Relaxed structures from a DFT study of atomic Cl adsorbed on AlN(10-10), with one NH2 on each top Al and one H on each top N

They can include metastable forms and reference structures, such as a clean host or a free molecule. Learned potentials proposed many of the starting structures, and made any amorphous part.

A slab (Al48ClH36N60, net moment 1 μB), relaxed in r2SCAN+rVV10 with the first 72 atoms held:
145
Lattice="10.556 0 0 -4.6852 8.7729 0 0 0 31" pbc="T T F"
H 1.182 0.505 5
H 3.92 1.971 5
H 6.657 3.428 5
H -1.161 4.895 5
H 1.577 6.352 5
H 4.315 7.818 5
H 2.739 0.37 5.476
H 5.476 1.83 5.475
H 8.215 3.294 5.476
H 0.396 4.754 5.475
H 3.135 6.218 5.476
H 5.872 7.679 5.476
N 1.778 0.233 5.77
N 4.515 1.695 5.77
N 7.253 3.156 5.771
N -0.566 4.62 5.77
N 2.173 6.081 5.771
N 4.91 7.544 5.77
H 8.093 1.277 6.665
H 0.274 2.738 6.665
H 3.012 4.201 6.665
H 5.75 5.662 6.665
H -2.068 7.125 6.665
H 0.67 8.586 6.665
Al 1.391 0.721 7.49
Al 4.128 2.183 7.49
Al 6.866 3.645 7.49
Al -0.952 5.107 7.49
Al 1.786 6.569 7.49
Al 4.524 8.031 7.49
N 8.298 0.921 7.607
N 0.48 2.384 7.607
N 3.218 3.846 7.607
N 5.955 5.308 7.607
N -1.863 6.77 7.607
N 0.875 8.232 7.607
N 3.023 0.95 8.423
N 5.761 2.412 8.423
N -2.057 3.875 8.423
N 0.681 5.337 8.423
N 3.418 6.799 8.423
N -4.4 8.261 8.423
Al 6.633 0.752 8.457
Al 9.371 2.214 8.457
Al 1.553 3.676 8.457
Al 4.29 5.138 8.457
Al 7.028 6.6 8.457
Al -0.79 8.062 8.457
Al 0.003 0.001 10.213
N 6.924 0.212 10.232
Al 2.741 1.463 10.213
N -0.894 1.674 10.232
Al 5.479 2.925 10.213
N 1.843 3.136 10.232
Al -2.339 4.387 10.213
N 4.581 4.598 10.232
Al 0.398 5.849 10.213
N -3.237 6.06 10.232
Al 3.136 7.311 10.213
N -0.499 7.522 10.232
Al 5.278 0.001 11.131
N 1.648 0.213 11.116
Al 8.016 1.463 11.131
N 4.386 1.676 11.116
Al 0.198 2.925 11.131
N 7.124 3.138 11.116
Al 2.936 4.387 11.131
N -0.695 4.6 11.116
Al 5.673 5.849 11.131
N 2.043 6.062 11.116
Al -2.145 7.311 11.131
N 4.781 7.524 11.116
Al 1.374 0.733 12.908
N 8.297 0.947 12.922
Al 4.109 2.193 12.907
N 0.479 2.408 12.922
Al 6.847 3.655 12.907
N 3.212 3.864 12.915
Al -0.976 5.116 12.908
N 5.955 5.329 12.916
Al 1.761 6.58 12.903
N -1.871 6.79 12.922
Al 4.506 8.046 12.903
N 0.866 8.254 12.922
Al 6.646 0.734 13.82
N 3.017 0.949 13.817
Al -1.166 2.199 13.826
N 5.754 2.406 13.803
Al 1.573 3.654 13.825
N 8.487 3.87 13.817
Al 4.307 5.115 13.801
N 0.672 5.325 13.802
Al 7.042 6.575 13.826
N 3.413 6.79 13.788
Al -0.782 8.042 13.826
N -4.401 8.253 13.802
Al -0.004 0.032 15.573
N 6.92 0.223 15.607
Al 2.739 1.484 15.603
N -0.87 1.693 15.611
Al 5.476 2.928 15.586
N 1.869 3.15 15.629
Al 8.197 4.399 15.603
N 4.589 4.586 15.582
Al 0.373 5.871 15.573
N 7.296 6.048 15.629
Al 3.115 7.347 15.556
N -0.526 7.514 15.611
N 1.658 0.198 16.436
N 4.404 1.648 16.444
N 7.135 3.106 16.445
N -0.689 4.582 16.436
N 2.048 6.054 16.396
N 4.783 7.515 16.396
Al 8.052 1.431 16.545
Al 2.959 4.419 16.501
Al 5.635 5.849 16.501
Al 0.6 8.727 16.545
Al 0.228 2.925 16.556
Al -2.16 7.287 16.556
H 1.859 6.49 17.319
H 4.526 7.916 17.318
H 1.436 0.543 17.379
H 4.374 1.905 17.441
H 6.938 3.273 17.442
H -0.852 4.959 17.379
N 8.491 0.844 18.207
N 0.841 8.037 18.208
N 0.633 2.47 18.279
N 3.333 4.263 18.32
N 5.557 5.45 18.319
N -2.008 6.696 18.279
H 9.412 1.068 18.563
H 1.567 2.664 18.622
H -2.688 6.027 18.622
H 0.143 7.394 18.561
H 3.944 3.592 18.802
H 5.775 4.569 18.8
H 7.826 0.949 18.963
H -0.004 2.673 19.039
H 2.87 4.85 19.004
H 5.324 6.16 19.004
H -1.825 7.34 19.039
H 1.119 8.649 18.964
Cl 5.72 2.474 19.403

A slab (Al48ClH36N60, net moment 1 μB), relaxed in r2SCAN+rVV10 with the first 72 atoms held:
145
Lattice="10.556 0 0 -4.6852 8.7729 0 0 0 31" pbc="T T F"
H 1.182 0.505 5
H 3.92 1.971 5
H 6.657 3.428 5
H -1.161 4.895 5
H 1.577 6.352 5
H 4.315 7.818 5
H 2.739 0.37 5.476
H 5.476 1.83 5.475
H 8.215 3.294 5.476
H 0.396 4.754 5.475
H 3.135 6.218 5.476
H 5.872 7.679 5.476
N 1.778 0.233 5.77
N 4.515 1.695 5.77
N 7.253 3.156 5.771
N -0.566 4.62 5.77
N 2.173 6.081 5.771
N 4.91 7.544 5.77
H 8.093 1.277 6.665
H 0.274 2.738 6.665
H 3.012 4.201 6.665
H 5.75 5.662 6.665
H -2.068 7.125 6.665
H 0.67 8.586 6.665
Al 1.391 0.721 7.49
Al 4.128 2.183 7.49
Al 6.866 3.645 7.49
Al -0.952 5.107 7.49
Al 1.786 6.569 7.49
Al 4.524 8.031 7.49
N 8.298 0.921 7.607
N 0.48 2.384 7.607
N 3.218 3.846 7.607
N 5.955 5.308 7.607
N -1.863 6.77 7.607
N 0.875 8.232 7.607
N 3.023 0.95 8.423
N 5.761 2.412 8.423
N -2.057 3.875 8.423
N 0.681 5.337 8.423
N 3.418 6.799 8.423
N -4.4 8.261 8.423
Al 6.633 0.752 8.457
Al 9.371 2.214 8.457
Al 1.553 3.676 8.457
Al 4.29 5.138 8.457
Al 7.028 6.6 8.457
Al -0.79 8.062 8.457
Al 0.003 0.001 10.213
N 6.924 0.212 10.232
Al 2.741 1.463 10.213
N -0.894 1.674 10.232
Al 5.479 2.925 10.213
N 1.843 3.136 10.232
Al -2.339 4.387 10.213
N 4.581 4.598 10.232
Al 0.398 5.849 10.213
N -3.237 6.06 10.232
Al 3.136 7.311 10.213
N -0.499 7.522 10.232
Al 5.278 0.001 11.131
N 1.648 0.213 11.116
Al 8.016 1.463 11.131
N 4.386 1.676 11.116
Al 0.198 2.925 11.131
N 7.124 3.138 11.116
Al 2.936 4.387 11.131
N -0.695 4.6 11.116
Al 5.673 5.849 11.131
N 2.043 6.062 11.116
Al -2.145 7.311 11.131
N 4.781 7.524 11.116
Al 1.373 0.733 12.909
N 8.298 0.948 12.92
Al 4.107 2.192 12.908
N 0.479 2.408 12.923
Al 6.846 3.655 12.908
N 3.212 3.864 12.916
Al -0.976 5.116 12.909
N 5.955 5.33 12.916
Al 1.761 6.579 12.902
N -1.87 6.791 12.924
Al 4.506 8.046 12.903
N 0.868 8.254 12.92
Al 6.649 0.734 13.815
N 3.016 0.949 13.819
Al -1.167 2.201 13.827
N 5.753 2.405 13.804
Al 1.572 3.652 13.827
N 8.484 3.871 13.817
Al 4.308 5.113 13.8
N 0.674 5.325 13.8
Al 7.042 6.577 13.827
N 3.414 6.787 13.789
Al -0.779 8.044 13.826
N -4.403 8.253 13.803
Al -0.003 0.033 15.575
N 6.932 0.222 15.597
Al 2.737 1.477 15.608
N -0.87 1.691 15.612
Al 5.472 2.926 15.586
N 1.871 3.145 15.63
Al 8.197 4.404 15.605
N 4.588 4.587 15.584
Al 0.371 5.87 15.572
N 7.294 6.056 15.632
Al 3.116 7.345 15.553
N -0.512 7.524 15.61
N 1.656 0.185 16.439
N 7.13 3.11 16.444
N -0.684 4.574 16.422
N 2.046 6.056 16.398
N 4.779 7.519 16.402
Al 8.05 1.44 16.541
N 4.402 1.643 16.453
Al 2.957 4.418 16.5
Al 5.636 5.847 16.502
Al 0.621 8.733 16.539
Al 0.228 2.925 16.56
Al -2.137 7.282 16.56
H -0.901 4.977 17.348
H 1.804 6.434 17.33
H 4.532 7.887 17.333
H 1.447 0.531 17.385
H 4.388 1.914 17.447
H 6.936 3.287 17.44
N 8.44 0.898 18.238
N -1.837 6.67 18.238
N 0.985 8.111 18.221
N 0.636 2.457 18.279
N 3.341 4.274 18.319
N 5.558 5.484 18.324
H 1.926 8.363 18.516
H 9.393 1.033 18.558
H 1.577 2.611 18.625
H 3.97 3.615 18.8
H 5.804 4.617 18.819
H -1.004 6.916 18.756
H -2.572 6.424 18.885
H 7.819 1.218 18.977
H 0.007 2.675 19.041
H 2.858 4.841 19.007
H 5.293 6.191 19.001
H 0.398 8.473 18.967
Cl 5.701 2.528 19.438

A slab (Al48ClH36N60, net moment 1 μB), relaxed in r2SCAN+rVV10 with the first 72 atoms held:
145
Lattice="10.556 0 0 -4.6852 8.7729 0 0 0 31" pbc="T T F"
H 1.182 0.505 5
H 3.92 1.971 5
H 6.657 3.428 5
H -1.161 4.895 5
H 1.577 6.352 5
H 4.315 7.818 5
H 2.739 0.37 5.476
H 5.476 1.83 5.475
H 8.215 3.294 5.476
H 0.396 4.754 5.475
H 3.135 6.218 5.476
H 5.872 7.679 5.476
N 1.778 0.233 5.77
N 4.515 1.695 5.77
N 7.253 3.156 5.771
N -0.566 4.62 5.77
N 2.173 6.081 5.771
N 4.91 7.544 5.77
H 8.093 1.277 6.665
H 0.274 2.738 6.665
H 3.012 4.201 6.665
H 5.75 5.662 6.665
H -2.068 7.125 6.665
H 0.67 8.586 6.665
Al 1.391 0.721 7.49
Al 4.128 2.183 7.49
Al 6.866 3.645 7.49
Al -0.952 5.107 7.49
Al 1.786 6.569 7.49
Al 4.524 8.031 7.49
N 8.298 0.921 7.607
N 0.48 2.384 7.607
N 3.218 3.846 7.607
N 5.955 5.308 7.607
N -1.863 6.77 7.607
N 0.875 8.232 7.607
N 3.023 0.95 8.423
N 5.761 2.412 8.423
N -2.057 3.875 8.423
N 0.681 5.337 8.423
N 3.418 6.799 8.423
N -4.4 8.261 8.423
Al 6.633 0.752 8.457
Al 9.371 2.214 8.457
Al 1.553 3.676 8.457
Al 4.29 5.138 8.457
Al 7.028 6.6 8.457
Al -0.79 8.062 8.457
Al 0.003 0.001 10.213
N 6.924 0.212 10.232
Al 2.741 1.463 10.213
N -0.894 1.674 10.232
Al 5.479 2.925 10.213
N 1.843 3.136 10.232
Al -2.339 4.387 10.213
N 4.581 4.598 10.232
Al 0.398 5.849 10.213
N -3.237 6.06 10.232
Al 3.136 7.311 10.213
N -0.499 7.522 10.232
Al 5.278 0.001 11.131
N 1.648 0.213 11.116
Al 8.016 1.463 11.131
N 4.386 1.676 11.116
Al 0.198 2.925 11.131
N 7.124 3.138 11.116
Al 2.936 4.387 11.131
N -0.695 4.6 11.116
Al 5.673 5.849 11.131
N 2.043 6.062 11.116
Al -2.145 7.311 11.131
N 4.781 7.524 11.116
Al 1.371 0.731 12.907
N 8.292 0.94 12.916
Al 4.104 2.191 12.909
N 0.479 2.405 12.916
Al 6.842 3.655 12.903
N 3.211 3.867 12.924
Al -0.97 5.122 12.903
N 5.948 5.33 12.92
Al 1.768 6.582 12.909
N -1.863 6.796 12.92
Al 4.502 8.04 12.908
N 0.874 8.256 12.923
Al 6.653 0.728 13.827
N 3.008 0.947 13.816
Al -1.168 2.189 13.8
N 5.754 2.4 13.8
Al 1.566 3.652 13.827
N -2.062 3.863 13.789
Al 4.301 5.12 13.826
N 0.677 5.329 13.803
Al -3.512 6.583 13.815
N 3.411 6.798 13.82
Al -0.772 8.049 13.827
N -4.408 8.253 13.804
Al 10.552 0.001 15.587
N 6.952 0.221 15.631
Al 2.721 1.479 15.605
N -0.888 1.662 15.584
Al 5.451 2.945 15.572
N 1.818 3.132 15.631
Al -2.36 4.421 15.553
N 4.568 4.599 15.61
Al 0.392 5.881 15.575
N -3.229 6.071 15.597
Al 3.132 7.326 15.608
N -0.475 7.539 15.612
N 1.654 0.186 16.443
N 4.396 1.649 16.421
N 7.126 3.131 16.398
N -0.697 4.595 16.402
N 2.051 6.034 16.439
Al 8.038 1.494 16.499
Al 0.161 2.923 16.501
Al 5.701 5.809 16.539
Al -2.111 7.288 16.541
N 4.797 7.492 16.453
Al 5.307 0 16.56
Al 2.943 4.357 16.56
H 4.179 2.052 17.348
H 6.884 3.51 17.33
H -0.943 4.962 17.334
H 1.462 0.363 17.44
H 1.843 6.379 17.385
H 4.782 7.762 17.447
N 3.244 3.745 18.237
N 6.065 5.186 18.221
N -1.722 6.747 18.239
N 8.421 1.353 18.318
N 0.085 2.558 18.324
N 1.03 8.303 18.279
H 7.003 5.447 18.519
H -0.769 6.878 18.559
H 1.968 8.466 18.626
H 9.048 0.694 18.801
H 0.329 1.688 18.815
H 4.079 3.987 18.753
H 2.508 3.504 18.886
H 7.94 1.923 19.005
H -0.177 3.263 19.003
H 5.473 5.54 18.967
H -2.342 7.068 18.978
H 0.397 8.516 19.039
Cl -4.458 8.379 19.438

A slab (Al48H36N60), relaxed in r2SCAN+rVV10 with the first 72 atoms held:
144
Lattice="10.556 0 0 -4.6852 8.7729 0 0 0 31" pbc="T T F"
H 1.182 0.505 5
H 3.92 1.971 5
H 6.657 3.428 5
H -1.161 4.895 5
H 1.577 6.352 5
H 4.315 7.818 5
H 2.739 0.37 5.476
H 5.476 1.83 5.475
H 8.215 3.294 5.476
H 0.396 4.754 5.475
H 3.135 6.218 5.476
H 5.872 7.679 5.476
N 1.778 0.233 5.77
N 4.515 1.695 5.77
N 7.253 3.156 5.771
N -0.566 4.62 5.77
N 2.173 6.081 5.771
N 4.91 7.544 5.77
H 8.093 1.277 6.665
H 0.274 2.738 6.665
H 3.012 4.201 6.665
H 5.75 5.662 6.665
H -2.068 7.125 6.665
H 0.67 8.586 6.665
Al 1.391 0.721 7.49
Al 4.128 2.183 7.49
Al 6.866 3.645 7.49
Al -0.952 5.107 7.49
Al 1.786 6.569 7.49
Al 4.524 8.031 7.49
N 8.298 0.921 7.607
N 0.48 2.384 7.607
N 3.218 3.846 7.607
N 5.955 5.308 7.607
N -1.863 6.77 7.607
N 0.875 8.232 7.607
N 3.023 0.95 8.423
N 5.761 2.412 8.423
N -2.057 3.875 8.423
N 0.681 5.337 8.423
N 3.418 6.799 8.423
N -4.4 8.261 8.423
Al 6.633 0.752 8.457
Al 9.371 2.214 8.457
Al 1.553 3.676 8.457
Al 4.29 5.138 8.457
Al 7.028 6.6 8.457
Al -0.79 8.062 8.457
Al 0.003 0.001 10.213
N 6.924 0.212 10.232
Al 2.741 1.463 10.213
N -0.894 1.674 10.232
Al 5.479 2.925 10.213
N 1.843 3.136 10.232
Al -2.339 4.387 10.213
N 4.581 4.598 10.232
Al 0.398 5.849 10.213
N -3.237 6.06 10.232
Al 3.136 7.311 10.213
N -0.499 7.522 10.232
Al 5.278 0.001 11.131
N 1.648 0.213 11.116
Al 8.016 1.463 11.131
N 4.386 1.676 11.116
Al 0.198 2.925 11.131
N 7.124 3.138 11.116
Al 2.936 4.387 11.131
N -0.695 4.6 11.116
Al 5.673 5.849 11.131
N 2.043 6.062 11.116
Al -2.145 7.311 11.131
N 4.781 7.524 11.116
Al 1.371 0.732 12.905
N 8.294 0.944 12.919
Al 4.108 2.195 12.906
N 0.476 2.406 12.919
Al 6.845 3.658 12.905
N 3.214 3.868 12.921
Al -0.973 5.119 12.906
N 5.951 5.33 12.921
Al 1.765 6.58 12.905
N -1.867 6.792 12.921
Al 4.504 8.042 12.905
N 0.87 8.254 12.919
Al 6.646 0.732 13.819
N 3.018 0.944 13.806
Al -1.17 2.195 13.819
N 5.755 2.408 13.806
Al 1.568 3.655 13.822
N -2.066 3.868 13.807
Al 4.306 5.117 13.825
N 0.674 5.329 13.806
Al -3.513 6.578 13.825
N 3.411 6.791 13.802
Al -0.774 8.041 13.822
N -4.405 8.254 13.802
Al -0.009 0.025 15.576
N 6.917 0.215 15.605
Al 2.733 1.486 15.582
N -0.89 1.683 15.606
Al 5.462 2.945 15.582
N 1.846 3.139 15.611
Al -2.349 4.411 15.582
N 4.586 4.599 15.617
Al 0.381 5.867 15.582
N 7.319 6.059 15.617
Al 3.12 7.333 15.576
N -0.5 7.523 15.611
N 1.659 0.197 16.424
N 4.401 1.656 16.433
N 7.135 3.114 16.43
N -0.689 4.576 16.433
N 2.049 6.043 16.424
N 4.792 7.501 16.417
Al 8.037 1.425 16.53
Al 0.214 2.91 16.545
Al 2.944 4.368 16.547
Al 5.681 5.838 16.548
Al -2.133 7.295 16.547
Al 0.598 8.753 16.545
H 4.573 7.913 17.336
H 1.435 0.52 17.372
H 4.173 2.027 17.367
H 7 3.363 17.409
H -0.87 4.971 17.368
H 1.906 6.409 17.372
N 8.315 0.906 18.239
N 0.507 2.396 18.273
N 3.264 3.835 18.269
N 5.859 5.504 18.333
N -1.867 6.737 18.27
N 0.864 8.224 18.273
H 1.456 2.411 18.623
H 4.099 4.284 18.636
H -2.709 6.303 18.642
H 0.326 7.443 18.625
H 7.689 0.305 18.753
H 9.164 1.093 18.751
H 6.286 4.737 18.829
H 5.618 0.131 19.019
H -0.095 2.717 19.02
H 2.532 3.97 18.955
H 5.5 6.155 19.016
H -1.565 7.422 18.951
